Relaxed point defects in BaTa6O16 (Amm2)

Each is one defect in a periodic cell, named by the atoms that it adds and removes. Nearby atoms may have rearranged, and its site needn't be the most stable one. Unless it was free, the lattice is the bulk crystal's, which may come from another functional.

One O vacancy (Ba3O47Ta18, charge +2), loosely relaxed in r2SCAN:
68
Lattice="-3.8817 -5.1418 7.5622 -3.8817 5.1418 7.5622 -11.6452 0 0" pbc="T T T"
O -7.759 0.044 2.786
O -11.638 0.055 2.779
O -3.881 0.192 2.758
Ta -5.803 0.017 2.945
Ta -1.926 0.029 2.909
Ta -9.684 0.058 2.887
O -9.682 1.724 3.976
O -13.609 -1.219 4.418
O -13.592 1.319 4.42
O -9.704 -1.168 4.451
O -5.815 -1.233 4.459
O -5.847 1.286 4.462
Ta -13.571 -3.249 4.936
Ta -9.702 -3.282 4.957
Ta -13.596 3.282 4.987
Ta -5.802 -3.214 5.082
Ta -5.819 3.244 5.062
O -11.63 3.38 5.233
O -11.64 -3.26 5.252
O -3.86 -3.261 5.312
O -7.777 -3.223 5.337
Ta -9.692 3.101 5.25
O -7.77 3.403 5.304
O -3.886 3.36 5.34
O -11.611 0.108 5.993
Ta -5.876 0.022 6.147
Ta -13.626 0.115 6.094
O -7.815 0.066 6.051
O -3.88 0.062 6.066
Ta -9.756 -0.197 6.26
O -13.528 -1.996 6.699
O -9.709 1.987 6.73
O -13.565 2.106 6.73
O -9.792 -2.067 6.823
O -5.776 -2.001 6.789
O -5.849 2.057 6.751
Ba -15.512 5.004 7.542
Ba -11.637 5.038 7.538
Ba -7.776 -4.97 7.56
O -13.572 0.039 8.143
O -5.807 0.02 8.188
O -9.763 -0.022 8.262
Ta -13.539 -1.961 8.577
O -7.792 1.931 8.72
O -15.532 2.08 8.696
O -11.634 2.067 8.686
O -13.587 -3.863 8.793
O -7.756 -1.963 8.808
Ta -13.604 1.921 8.788
Ta -5.86 1.933 8.787
Ta -9.655 -1.912 8.944
Ta -5.727 -1.874 8.853
Ta -9.726 1.893 8.935
O -9.806 -3.809 8.988
O -5.723 -3.782 8.95
O -13.571 3.849 9.047
O -9.641 3.828 9.042
O -5.904 3.863 9.007
O -15.41 -1.791 9.079
O -11.75 -1.816 9.116
O -5.9 -1.465 10.73
O -13.559 1.481 10.694
O -5.815 1.508 10.685
O -9.636 -1.499 10.797
O -9.732 1.53 10.783
O -17.456 0.04 13.21
O -13.586 0.015 13.189
O -9.707 0.051 13.272

One O vacancy (Ba3O47Ta18), loosely relaxed in r2SCAN:
68
Lattice="-3.8817 -5.1418 7.5622 -3.8817 5.1418 7.5622 -11.6452 0 0" pbc="T T T"
O -3.88 0.211 2.792
O -7.764 0.287 2.848
Ta -5.819 0.037 2.937
O -11.64 0.298 2.856
Ta -1.931 0.054 2.975
Ta -9.696 0.322 3.05
O -5.824 -1.24 4.441
O -9.703 -1.146 4.42
O -13.591 -1.231 4.452
O -13.621 1.289 4.525
O -5.797 1.276 4.498
Ta -9.706 -3.315 5.041
Ta -13.582 -3.236 5.022
Ta -9.7 2.968 5.048
Ta -5.816 3.241 4.98
Ta -13.597 3.251 4.983
Ta -5.815 -3.224 5.076
O -11.61 3.309 5.173
O -7.793 3.327 5.19
O -11.656 -3.286 5.3
O -3.885 3.344 5.287
O -7.754 -3.278 5.362
O -3.876 -3.304 5.36
Ta -9.719 -0.034 6.101
O -11.659 0.08 6.094
O -7.754 0.053 6.103
O -3.88 0.056 6.118
Ta -5.834 0.041 6.165
Ta -13.592 0.07 6.23
O -9.75 -2.052 6.744
O -9.701 2.011 6.722
O -13.578 -1.982 6.759
O -5.782 -1.992 6.767
O -5.841 2.112 6.788
O -13.568 2.162 6.824
Ba -15.513 4.899 7.587
Ba -11.657 4.864 7.564
Ba -7.759 5.015 7.55
O -9.702 -0.009 8.235
O -5.828 0.022 8.222
O -13.581 0.026 8.25
O -13.577 -3.946 8.601
Ta -13.59 -2.042 8.717
O -15.533 2.066 8.746
O -11.616 2.073 8.717
O -7.778 2.058 8.72
Ta -9.723 -1.95 8.78
O -7.766 -1.94 8.786
Ta -5.822 -1.939 8.802
Ta -5.819 1.9 8.84
O -9.737 -3.87 8.885
O -5.791 -3.846 8.903
Ta -9.694 1.829 8.9
Ta -13.573 1.982 8.893
O -15.491 -1.834 8.954
O -11.678 -1.84 8.955
O -9.701 3.809 9.13
O -5.825 3.839 9.142
O -13.584 3.85 9.287
O -9.646 -1.569 10.718
O -5.883 -1.543 10.721
O -5.856 1.516 10.747
O -13.577 -2.7 10.768
O -13.553 1.441 10.764
O -9.698 1.508 10.777
O -17.45 0.002 13.221
O -13.59 -0.011 13.24
O -9.712 0.011 13.251

One O vacancy (Ba3O47Ta18, charge +1, atomic moments summing to 0.7 μB), loosely relaxed in r2SCAN:
68
Lattice="-3.8817 -5.1418 7.5622 -3.8817 5.1418 7.5622 -11.6452 0 0" pbc="T T T"
O -3.881 0.201 2.788
Ta -5.814 0.026 2.944
O -11.635 0.265 2.882
O -7.768 0.258 2.877
Ta -1.936 0.039 2.973
Ta -9.696 0.235 2.977
O -9.705 -1.218 4.412
O -5.826 -1.244 4.442
O -13.588 -1.239 4.464
O -13.634 1.283 4.512
O -5.786 1.274 4.494
Ta -13.582 -3.251 5.011
Ta -9.703 -3.248 4.972
Ta -13.603 3.243 4.986
Ta -5.807 3.229 5.017
Ta -5.813 -3.224 5.075
Ta -9.697 3.152 5.089
O -11.647 3.321 5.217
O -7.755 3.343 5.242
O -11.635 -3.305 5.291
O -3.876 -3.289 5.338
O -3.884 3.351 5.343
O -7.776 -3.286 5.355
O -7.776 0.048 6.043
O -11.642 0.076 6.034
O -3.879 0.034 6.113
Ta -9.721 -0.137 6.154
Ta -5.835 0.029 6.164
Ta -13.594 0.05 6.206
O -9.7 1.992 6.599
O -9.763 -2.066 6.778
O -13.56 -2.009 6.787
O -5.791 -2.009 6.769
O -13.577 2.118 6.807
O -5.833 2.083 6.785
Ba -15.521 4.936 7.581
Ba -11.649 4.931 7.555
Ba -7.763 5.105 7.563
O -13.565 0.02 8.242
O -9.715 0.001 8.22
O -5.839 0.016 8.213
O -13.577 -3.942 8.658
Ta -13.584 -2.027 8.741
O -15.529 2.071 8.742
O -11.614 2.094 8.671
O -7.786 2.053 8.693
O -7.767 -1.937 8.784
Ta -5.816 -1.928 8.821
Ta -5.823 1.902 8.833
Ta -13.574 1.953 8.837
O -9.758 -3.846 8.923
O -5.775 -3.834 8.93
Ta -9.717 -1.936 8.854
Ta -9.697 1.856 8.904
O -15.479 -1.813 8.991
O -11.688 -1.817 9.017
O -9.7 3.824 9.096
O -5.834 3.841 9.121
O -13.577 3.857 9.244
O -9.621 -1.549 10.749
O -5.902 -1.535 10.728
O -13.538 1.443 10.726
O -5.854 1.511 10.739
O -9.712 1.518 10.759
O -13.577 -2.742 10.889
O -13.588 -0.053 13.158
O -17.458 0.013 13.229
O -9.707 0.029 13.258

La in place of one Ba atom (Ba7LaO128Ta48, charge +1), loosely relaxed in r2SCAN:
184
Lattice="7.7634 -10.2835 0 -7.7634 -10.2835 0 0 0 -15.1243" pbc="T T T"
Ba -3.872 -10.391 -15.116
Ba 3.867 -10.392 -15.116
Ba 0.001 -10.248 -15.116
La 0.002 -20.213 -15
O -1.914 -15.44 -14.457
O 1.913 -15.441 -14.456
O -1.995 -5.146 -14.472
O 1.993 -5.146 -14.471
O 0 -17.646 -14.059
O 0 -13.471 -13.906
O -3.888 -13.354 -13.917
O 3.887 -13.352 -13.918
O -3.902 -7.117 -13.859
O -0.001 -7.131 -13.929
O 3.901 -7.116 -13.859
O 0 -3.341 -13.873
Ta -1.953 -17.338 -13.842
Ta 1.952 -17.338 -13.84
Ta -1.939 -13.52 -13.831
Ta 1.94 -13.521 -13.831
O -6.016 -11.567 -13.752
O 6.015 -11.566 -13.754
O -5.783 -9.02 -13.776
O 5.782 -9.021 -13.777
Ta -1.94 -7.046 -13.834
Ta 1.939 -7.046 -13.834
Ta -1.926 -3.23 -13.839
Ta 1.928 -3.23 -13.837
O -1.887 -11.591 -13.662
O 1.885 -11.592 -13.662
O -1.975 -8.978 -13.669
O 1.975 -8.977 -13.669
O -0.001 -20.392 -12.417
O -3.908 -10.356 -12.349
O 3.907 -10.357 -12.35
O -0.001 -10.233 -12.294
Ta -5.821 -10.293 -12.185
Ta -1.937 -10.284 -12.175
Ta 1.935 -10.284 -12.176
Ta 5.819 -10.293 -12.185
O -1.843 -16.999 -11.953
O 1.842 -16.998 -11.951
O -1.961 -13.899 -11.933
O 1.961 -13.899 -11.933
O -1.918 -6.679 -11.935
O 1.917 -6.679 -11.935
O -1.979 -3.576 -11.933
O 1.977 -3.576 -11.932
O -1.937 -11.551 -10.674
O 1.936 -11.551 -10.674
O -5.881 -11.547 -10.7
O 5.88 -11.547 -10.699
O -5.812 -9.027 -10.694
O -1.974 -9.02 -10.674
O 1.973 -9.02 -10.674
O 5.811 -9.028 -10.695
Ta -1.932 -17.347 -10.077
Ta 1.93 -17.347 -10.076
Ta -1.943 -13.519 -10.08
Ta 1.943 -13.519 -10.08
Ta -1.942 -7.053 -10.081
Ta 1.941 -7.054 -10.081
Ta -1.942 -3.236 -10.074
Ta 1.942 -3.236 -10.073
O -0.001 -17.254 -9.767
O -3.882 -13.605 -9.79
O -0.001 -13.613 -9.811
O 3.881 -13.605 -9.79
O -3.892 -6.953 -9.843
O -0.001 -6.97 -9.797
O 3.89 -6.953 -9.844
O -0.001 -3.341 -9.809
O -1.941 -15.435 -9.426
O 1.94 -15.434 -9.427
O -1.944 -5.144 -9.418
O 1.942 -5.144 -9.418
O -0.001 -20.543 -9.056
O -3.888 -10.298 -9.064
O -0.001 -10.268 -9.058
O 3.887 -10.298 -9.064
Ta -5.826 -10.288 -8.959
Ta -1.946 -10.285 -8.956
Ta 1.944 -10.286 -8.956
Ta 5.825 -10.288 -8.959
O -5.828 -12.312 -8.366
O -1.937 -12.322 -8.358
O 1.936 -12.322 -8.358
O 5.826 -12.312 -8.366
O -5.805 -8.25 -8.364
O -1.961 -8.24 -8.357
O 1.96 -8.241 -8.357
O 5.804 -8.25 -8.365
Ba 0.001 -15.427 -7.557
Ba -3.883 -5.146 -7.555
Ba 3.879 -5.145 -7.555
Ba 0 -5.14 -7.549
O -5.827 -10.284 -6.914
O -1.943 -10.282 -6.917
O 1.942 -10.283 -6.917
O 5.826 -10.283 -6.914
O -0.001 -18.591 -6.374
O 0 -8.311 -6.355
O -0.001 -12.257 -6.341
O -3.887 -12.249 -6.34
Ta -1.943 -12.188 -6.275
Ta 1.941 -12.189 -6.275
O 3.886 -12.248 -6.339
Ta -5.827 -8.386 -6.256
Ta -1.942 -8.375 -6.271
Ta 1.941 -8.376 -6.271
Ta 5.827 -8.386 -6.256
O -3.889 -8.323 -6.318
O 3.889 -8.324 -6.319
O -0.001 -1.969 -6.35
Ta -5.825 -12.18 -6.246
Ta 5.823 -12.18 -6.247
O -1.942 -16.738 -6.111
O 1.941 -16.738 -6.11
O -1.946 -14.121 -6.116
O 1.945 -14.121 -6.116
O -1.946 -6.446 -6.109
O 1.945 -6.446 -6.109
O -1.941 -3.829 -6.105
O 1.94 -3.829 -6.104
O -0.001 -15.419 -4.754
O -0.001 -5.152 -4.745
O -3.883 -5.143 -4.746
O 3.882 -5.143 -4.746
Ta -1.941 -15.428 -4.616
Ta 1.94 -15.428 -4.616
Ta -1.942 -5.136 -4.605
Ta 1.941 -5.136 -4.605
O -1.945 -11.824 -4.366
O 1.943 -11.824 -4.366
O -1.933 -8.743 -4.364
O 1.933 -8.743 -4.364
O -5.845 -11.811 -4.338
O 5.844 -11.811 -4.338
O -5.881 -8.754 -4.341
O 5.88 -8.754 -4.342
O -1.926 -16.7 -3.105
O 1.924 -16.699 -3.105
O -1.946 -14.163 -3.103
O 1.944 -14.164 -3.103
O -1.955 -6.407 -3.098
O 1.954 -6.407 -3.097
O -1.929 -3.868 -3.095
O 1.928 -3.868 -3.095
Ta -5.842 -12.188 -2.475
Ta -1.94 -12.196 -2.517
Ta 1.939 -12.196 -2.517
Ta 5.839 -12.187 -2.476
Ta -5.819 -8.371 -2.487
Ta -1.941 -8.379 -2.512
Ta 1.941 -8.38 -2.512
Ta 5.819 -8.37 -2.488
O -3.902 -8.522 -2.255
O 3.901 -8.522 -2.256
O -3.896 -12.063 -2.238
O -0.001 -12.111 -2.243
O 3.894 -12.064 -2.239
O 0 -8.451 -2.24
O -0.001 -1.811 -2.182
O -0.001 -18.756 -2.083
O -1.928 -10.284 -1.856
O 1.927 -10.284 -1.857
O -5.912 -10.274 -1.699
O 5.91 -10.274 -1.699
O -3.878 -15.42 -1.479
O -0.001 -15.432 -1.471
O 3.876 -15.42 -1.479
O -0.001 -5.164 -1.452
Ta -1.941 -15.423 -1.395
Ta 1.939 -15.424 -1.395
Ta -1.948 -5.145 -1.391
Ta 1.945 -5.146 -1.39
O -1.99 -17.447 -0.803
O 1.988 -17.447 -0.801
O -1.953 -13.388 -0.79
O 1.952 -13.388 -0.79
O -1.97 -7.195 -0.788
O 1.969 -7.195 -0.789
O -1.94 -3.118 -0.791
O 1.939 -3.119 -0.79

N in place of one O atom (Ba3NO47Ta18, charge +1), loosely relaxed in r2SCAN:
69
Lattice="-3.8817 -5.1418 7.5622 -3.8817 5.1418 7.5622 -11.6452 0 0" pbc="T T T"
Ba -7.798 0.004 0.011
Ba -3.837 0.002 0.011
O -7.769 0.003 2.804
O -3.864 0.001 2.829
Ta -5.811 0 2.912
Ta -9.71 -0.001 2.973
Ta -1.916 0 2.974
N -11.649 0 3.788
O -13.8 -1.281 4.487
O -9.492 -1.29 4.473
O -5.827 -1.246 4.47
O -5.826 1.244 4.472
O -13.799 1.281 4.488
O -9.492 1.289 4.474
Ta -13.592 -3.215 5.016
Ta -9.689 -3.232 5.029
Ta -5.83 -3.223 5.022
Ta -13.594 3.215 5.017
Ta -9.691 3.228 5.029
Ta -5.832 3.221 5.024
O -11.645 0 5.225
O -11.644 -3.28 5.259
O -11.645 3.282 5.261
O -7.754 -3.329 5.384
O -3.896 -3.339 5.351
O -7.756 3.331 5.387
O -3.897 3.341 5.35
Ta -13.679 -0.001 6.139
Ta -9.618 -0.002 6.127
O -7.77 0.001 6.155
Ta -5.827 -0.002 6.161
O -3.884 0 6.188
O -13.539 -2.014 6.766
O -9.78 -1.99 6.753
O -5.808 -2.023 6.768
O -13.54 2.014 6.766
O -9.779 1.988 6.753
O -5.808 2.023 6.767
O -13.367 0 8.175
O -9.831 -0.001 8.197
O -5.91 0 8.227
O -7.766 -2.081 8.718
O -15.515 -1.813 8.743
O -15.514 1.817 8.741
O -7.765 2.086 8.714
O -11.658 -2.174 8.766
Ta -9.719 -1.926 8.828
Ta -5.817 -1.898 8.84
Ta -9.716 1.926 8.826
Ta -5.814 1.897 8.838
O -11.657 2.175 8.765
Ta -13.588 -1.899 8.853
Ta -13.584 1.899 8.851
O -9.684 -3.861 8.985
O -9.685 3.86 8.986
O -13.804 -3.843 9.082
O -5.62 -3.842 9.077
O -13.802 3.843 9.081
O -5.618 3.842 9.079
O -9.717 -1.551 10.728
O -13.539 -1.506 10.746
O -5.863 -1.532 10.735
O -13.539 1.506 10.745
O -9.714 1.548 10.726
O -5.863 1.531 10.733
O -17.447 0.001 13.233
O -9.716 -0.001 13.212
O -13.598 0.001 13.283
Ba -7.764 0.001 15

N in place of one O atom (Ba3NO47Ta18, charge +3), loosely relaxed in r2SCAN:
69
Lattice="-3.8817 -5.1418 7.5622 -3.8817 5.1418 7.5622 -11.6452 0 0" pbc="T T T"
O -7.747 0.002 2.766
O -3.893 0.011 2.781
Ta -5.821 0.001 2.907
Ta -9.567 0 2.953
Ta -2.076 0 2.953
N -11.643 0.002 3.941
O -13.735 -1.271 4.468
O -9.555 -1.279 4.456
O -5.82 -1.24 4.456
O -5.823 1.239 4.459
O -13.736 1.27 4.471
O -9.555 1.28 4.457
Ta -13.598 -3.24 5.006
Ta -9.691 -3.244 5.027
Ta -5.826 -3.226 5.024
Ta -13.6 3.237 5.006
Ta -9.693 3.244 5.026
Ta -5.828 3.225 5.026
O -11.642 0 5.195
O -11.647 -3.267 5.268
O -11.648 3.268 5.268
O -7.762 -3.307 5.382
O -3.889 -3.315 5.351
O -7.763 3.31 5.382
O -3.89 3.316 5.354
O -7.745 -0.003 6.117
Ta -13.747 -0.001 6.184
Ta -9.54 0 6.175
Ta -5.823 -0.001 6.158
O -3.901 -0.002 6.168
O -9.792 -1.951 6.743
O -9.79 1.951 6.743
O -13.53 -1.974 6.754
O -5.809 -2.013 6.76
O -13.53 1.974 6.754
O -5.811 2.011 6.759
O -13.396 0 8.199
O -9.769 0 8.222
O -5.92 -0.001 8.221
O -7.762 -2.127 8.697
O -15.514 -1.828 8.718
O -15.513 1.836 8.713
O -7.762 2.121 8.7
O -11.66 2.188 8.748
O -11.66 -2.179 8.754
Ta -9.717 -1.93 8.848
Ta -5.819 -1.89 8.835
Ta -9.713 1.928 8.848
Ta -5.816 1.889 8.835
Ta -13.588 -1.891 8.867
Ta -13.584 1.891 8.866
O -9.694 -3.865 8.992
O -9.688 3.863 8.998
O -13.825 -3.843 9.131
O -5.581 -3.84 9.136
O -13.827 3.843 9.133
O -5.59 3.84 9.133
O -9.711 -1.552 10.731
O -13.545 -1.497 10.749
O -5.866 -1.521 10.73
O -13.544 1.498 10.749
O -9.716 1.547 10.73
O -5.861 1.519 10.73
O -17.452 0 13.23
O -9.714 0 13.208
O -13.599 0.001 13.275
Ba -7.768 0 15.013
Ba -15.547 -0.003 15.09
Ba -11.619 0.006 15.093

N in place of one O atom (Ba3NO47Ta18, atomic moments summing to 0.7 μB), loosely relaxed in r2SCAN:
69
Lattice="-3.8817 -5.1418 7.5622 -3.8817 5.1418 7.5622 -11.6452 0 0" pbc="T T T"
Ba -11.625 0.019 0.036
Ba -3.897 0.014 0.029
O -11.642 0.004 2.808
O -7.763 -0.006 2.787
O -3.88 -0.002 2.788
Ta -9.7 0.006 2.948
Ta -5.824 0.007 2.929
Ta -1.941 0.006 2.948
O -5.822 1.239 4.449
O -13.595 -1.259 4.458
O -9.693 -1.261 4.452
O -5.821 -1.229 4.451
O -13.598 1.272 4.456
O -9.689 1.273 4.45
Ta -13.583 -3.224 5.044
Ta -9.702 -3.224 5.05
Ta -5.82 -3.185 5.035
Ta -13.588 3.234 5.045
Ta -9.705 3.234 5.049
Ta -5.824 3.195 5.038
O -7.748 -3.355 5.336
O -3.893 -3.353 5.337
O -11.645 -3.321 5.313
O -11.645 3.335 5.317
O -7.75 3.369 5.339
O -3.894 3.368 5.339
O -11.645 0.006 6.057
O -7.763 0.005 6.068
O -3.879 0.005 6.071
Ta -13.588 0.005 6.172
Ta -9.7 0.004 6.164
Ta -5.821 0.004 6.168
O -9.699 -2.031 6.748
O -9.698 2.039 6.746
O -13.593 -2.031 6.762
O -5.818 -2.01 6.766
O -13.593 2.041 6.76
O -5.817 2.019 6.765
Ba -11.645 -5.134 7.56
O -13.584 0.006 8.223
O -9.703 0.007 8.211
O -5.822 0.007 8.235
O -11.646 -1.986 8.732
O -7.761 -1.999 8.735
O -11.645 2.005 8.724
O -7.759 2.01 8.732
O -15.525 -1.995 8.753
Ta -13.586 -1.901 8.849
Ta -9.706 -1.898 8.848
Ta -5.826 -1.9 8.846
Ta -13.581 1.915 8.848
Ta -9.7 1.918 8.847
Ta -5.82 1.917 8.845
O -15.524 1.999 8.751
O -13.576 -3.831 9.017
O -9.712 -3.831 8.998
O -5.819 -3.832 9.019
O -13.585 3.844 9.01
O -9.708 3.848 8.989
O -5.815 3.846 9.013
O -9.702 -1.563 10.731
O -9.703 1.576 10.729
O -13.576 -1.535 10.753
O -5.833 -1.533 10.754
O -13.569 1.55 10.751
O -5.832 1.548 10.753
N -9.701 0.005 13.242
O -17.463 0.006 13.259
O -13.589 0.006 13.257

N in place of one O atom (Ba3NO47Ta18, charge +2, atomic moments summing to 0.7 μB), loosely relaxed in r2SCAN:
69
Lattice="-3.8817 -5.1418 7.5622 -3.8817 5.1418 7.5622 -11.6452 0 0" pbc="T T T"
O -7.754 0.005 2.788
O -3.883 0.008 2.81
Ta -5.821 0.001 2.908
Ta -9.617 0 2.962
Ta -2.024 0 2.965
N -11.644 0.002 3.869
O -13.772 -1.28 4.473
O -9.515 -1.287 4.459
O -5.823 -1.243 4.461
O -5.824 1.242 4.464
O -13.771 1.279 4.476
O -9.515 1.287 4.46
Ta -13.595 -3.227 5.013
Ta -9.69 -3.235 5.024
Ta -5.826 -3.227 5.023
Ta -13.596 3.226 5.013
Ta -9.692 3.233 5.024
Ta -5.829 3.225 5.024
O -11.642 0 5.212
O -11.645 -3.276 5.262
O -11.646 3.278 5.264
O -7.757 -3.318 5.384
O -3.893 -3.326 5.351
O -7.758 3.32 5.385
O -3.894 3.327 5.351
Ta -9.586 -0.001 6.145
O -7.761 -0.001 6.133
Ta -13.704 -0.001 6.157
Ta -5.823 -0.002 6.16
O -3.886 -0.001 6.174
O -9.784 -1.968 6.748
O -9.783 1.967 6.748
O -13.537 -1.992 6.762
O -5.808 -2.015 6.765
O -13.537 1.992 6.762
O -5.808 2.014 6.765
O -13.377 0 8.187
O -9.8 -0.001 8.212
O -5.917 -0.001 8.225
O -7.765 -2.112 8.709
O -15.516 -1.822 8.735
O -15.514 1.83 8.731
O -7.764 2.112 8.707
O -11.659 -2.187 8.762
Ta -9.724 -1.928 8.835
Ta -5.823 -1.893 8.84
Ta -9.717 1.926 8.835
Ta -5.817 1.891 8.839
O -11.657 2.191 8.759
Ta -13.591 -1.895 8.858
Ta -13.584 1.894 8.857
O -9.686 -3.867 8.988
O -9.685 3.865 8.994
O -13.818 -3.844 9.114
O -5.598 -3.842 9.116
O -13.817 3.844 9.115
O -5.603 3.842 9.116
O -9.715 -1.552 10.728
O -13.54 -1.5 10.746
O -5.867 -1.525 10.734
O -13.538 1.499 10.745
O -9.714 1.548 10.727
O -5.864 1.523 10.733
O -17.451 0 13.233
O -9.714 0 13.209
O -13.596 0.001 13.279
Ba -7.766 -0.001 15.002
Ba -15.563 0.001 15.104
Ba -11.601 0.002 15.104

N in place of one O atom (Ba8NO127Ta48, charge -1), loosely relaxed in r2SCAN:
184
Lattice="7.7634 -10.2835 0 -7.7634 -10.2835 0 0 0 -15.1243" pbc="T T T"
Ba -7.761 -10.282 -15.118
Ba -3.871 -10.284 -15.119
Ba 3.87 -10.284 -15.118
O -1.929 -15.431 -14.503
O 1.93 -15.431 -14.503
O -1.929 -5.136 -14.503
O 1.93 -5.136 -14.503
O 0.001 -17.407 -13.921
Ta 1.944 -17.342 -13.85
O -3.875 -13.501 -13.925
O 0.001 -13.497 -13.925
O 3.876 -13.501 -13.925
O -3.875 -7.065 -13.924
O 0.001 -7.07 -13.925
O 3.876 -7.066 -13.924
Ta -1.943 -3.225 -13.85
O 0.001 -3.162 -13.921
Ta 1.945 -3.225 -13.85
Ta -1.944 -17.342 -13.85
Ta -1.939 -13.525 -13.848
Ta 1.941 -13.525 -13.848
Ta -1.94 -7.042 -13.847
Ta 1.94 -7.042 -13.847
O -5.77 -11.597 -13.723
O -1.923 -11.602 -13.709
O 1.924 -11.602 -13.709
O 5.771 -11.597 -13.723
O -5.767 -8.97 -13.722
O -1.923 -8.964 -13.708
O 1.924 -8.964 -13.708
O 5.769 -8.97 -13.723
N -7.762 -10.282 -12.362
O -3.838 -10.285 -12.367
O 0.001 -10.284 -12.355
O 3.84 -10.284 -12.367
Ta -5.883 -10.283 -12.196
Ta -1.955 -10.284 -12.197
Ta 1.958 -10.284 -12.197
Ta 5.885 -10.283 -12.196
O -1.94 -16.968 -11.945
O 1.942 -16.968 -11.945
O -1.937 -13.885 -11.939
O 1.939 -13.885 -11.939
O -1.937 -6.681 -11.939
O 1.938 -6.681 -11.939
O -1.941 -3.599 -11.945
O 1.942 -3.599 -11.945
O -5.778 -11.547 -10.669
O -1.931 -11.546 -10.673
O 1.933 -11.546 -10.673
O 5.78 -11.547 -10.669
O -5.777 -9.02 -10.669
O -1.931 -9.02 -10.673
O 1.933 -9.02 -10.673
O 5.779 -9.02 -10.669
Ta -1.943 -17.346 -10.095
Ta 1.944 -17.346 -10.095
Ta -1.939 -13.512 -10.09
Ta 1.942 -13.512 -10.09
Ta -1.939 -7.055 -10.089
Ta 1.941 -7.055 -10.089
Ta -1.942 -3.221 -10.096
Ta 1.945 -3.221 -10.096
O 0.001 -17.251 -9.825
O -3.878 -13.613 -9.809
O 0.001 -13.61 -9.808
O 3.88 -13.613 -9.809
O -3.879 -6.953 -9.809
O 0.001 -6.957 -9.807
O 3.88 -6.953 -9.809
O 0.001 -3.316 -9.826
O -1.937 -15.428 -9.43
O 1.939 -15.428 -9.43
O -1.937 -5.138 -9.43
O 1.939 -5.138 -9.43
O -7.762 -10.283 -9.05
Ta -5.815 -10.284 -8.978
O -3.875 -10.283 -9.02
Ta -1.936 -10.284 -8.972
O 0.001 -10.283 -9.03
Ta 1.943 -10.283 -8.973
O 3.878 -10.283 -9.021
Ta 5.821 -10.283 -8.978
O -5.826 -12.325 -8.364
O -1.939 -12.323 -8.364
O 1.94 -12.324 -8.364
O 5.827 -12.325 -8.364
O -5.825 -8.242 -8.364
O -1.939 -8.243 -8.364
O 1.941 -8.243 -8.364
O 5.827 -8.242 -8.364
Ba 0.001 -15.433 -7.575
Ba -3.881 -5.141 -7.576
Ba 0.001 -5.133 -7.575
Ba 3.882 -5.141 -7.576
O -5.823 -10.283 -6.925
O -1.934 -10.283 -6.92
O 1.936 -10.283 -6.92
O 5.825 -10.283 -6.925
O 0.001 -18.589 -6.351
O -3.881 -12.26 -6.355
O 0.001 -12.264 -6.352
O 3.882 -12.26 -6.355
O -3.881 -8.307 -6.354
O 0.001 -8.303 -6.352
O 3.882 -8.307 -6.354
O 0.001 -1.978 -6.351
Ta -5.823 -12.186 -6.288
Ta -1.941 -12.188 -6.287
Ta 1.941 -12.188 -6.287
Ta 5.822 -12.186 -6.288
Ta -5.821 -8.38 -6.288
Ta -1.939 -8.378 -6.288
Ta 1.942 -8.378 -6.288
Ta 5.824 -8.38 -6.288
O -1.941 -16.73 -6.134
O 1.943 -16.73 -6.134
O -1.94 -14.122 -6.134
O 1.942 -14.122 -6.134
O -1.94 -6.445 -6.135
O 1.942 -6.445 -6.135
O -1.941 -3.836 -6.133
O 1.943 -3.836 -6.133
O 0.001 -15.427 -4.771
O -3.881 -5.143 -4.771
O 0.001 -5.142 -4.771
O 3.883 -5.143 -4.771
Ta -1.94 -15.426 -4.631
Ta 1.942 -15.426 -4.631
Ta -1.94 -5.141 -4.631
Ta 1.942 -5.141 -4.631
O -5.82 -11.818 -4.382
O -1.94 -11.82 -4.381
O 1.941 -11.82 -4.381
O 5.822 -11.818 -4.382
O -5.82 -8.749 -4.382
O -1.939 -8.746 -4.382
O 1.941 -8.746 -4.381
O 5.822 -8.748 -4.382
O -1.941 -16.692 -3.128
O 1.943 -16.692 -3.128
O -1.94 -14.159 -3.128
O 1.941 -14.159 -3.128
O -1.94 -6.408 -3.128
O 1.941 -6.408 -3.128
O -1.941 -3.874 -3.128
O 1.943 -3.874 -3.128
Ta -5.822 -12.192 -2.527
Ta -1.94 -12.195 -2.527
Ta 1.941 -12.195 -2.526
Ta 5.823 -12.193 -2.527
Ta -5.821 -8.375 -2.527
Ta -1.939 -8.372 -2.527
Ta 1.942 -8.372 -2.527
Ta 5.824 -8.375 -2.528
O 0.001 -18.753 -2.257
O -3.881 -12.099 -2.257
O 0.001 -12.102 -2.256
O 3.882 -12.099 -2.257
O -3.88 -8.468 -2.257
O 0.001 -8.465 -2.256
O 3.882 -8.468 -2.257
O 0.001 -1.813 -2.257
O -5.819 -10.283 -1.868
O -1.939 -10.283 -1.873
O 1.94 -10.283 -1.873
O 5.82 -10.283 -1.867
O 0.001 -15.426 -1.516
O -3.881 -5.141 -1.51
O 0.001 -5.14 -1.516
O 3.882 -5.141 -1.51
Ta -1.94 -15.427 -1.409
Ta 1.941 -15.427 -1.409
Ta -1.94 -5.141 -1.409
Ta 1.941 -5.141 -1.409
O -1.941 -17.464 -0.816
O 1.943 -17.464 -0.816
O -1.94 -13.389 -0.814
O 1.941 -13.389 -0.814
O -1.94 -7.178 -0.814
O 1.941 -7.178 -0.814
O -1.941 -3.103 -0.816
O 1.943 -3.103 -0.816
Ba 0.002 -10.283 0
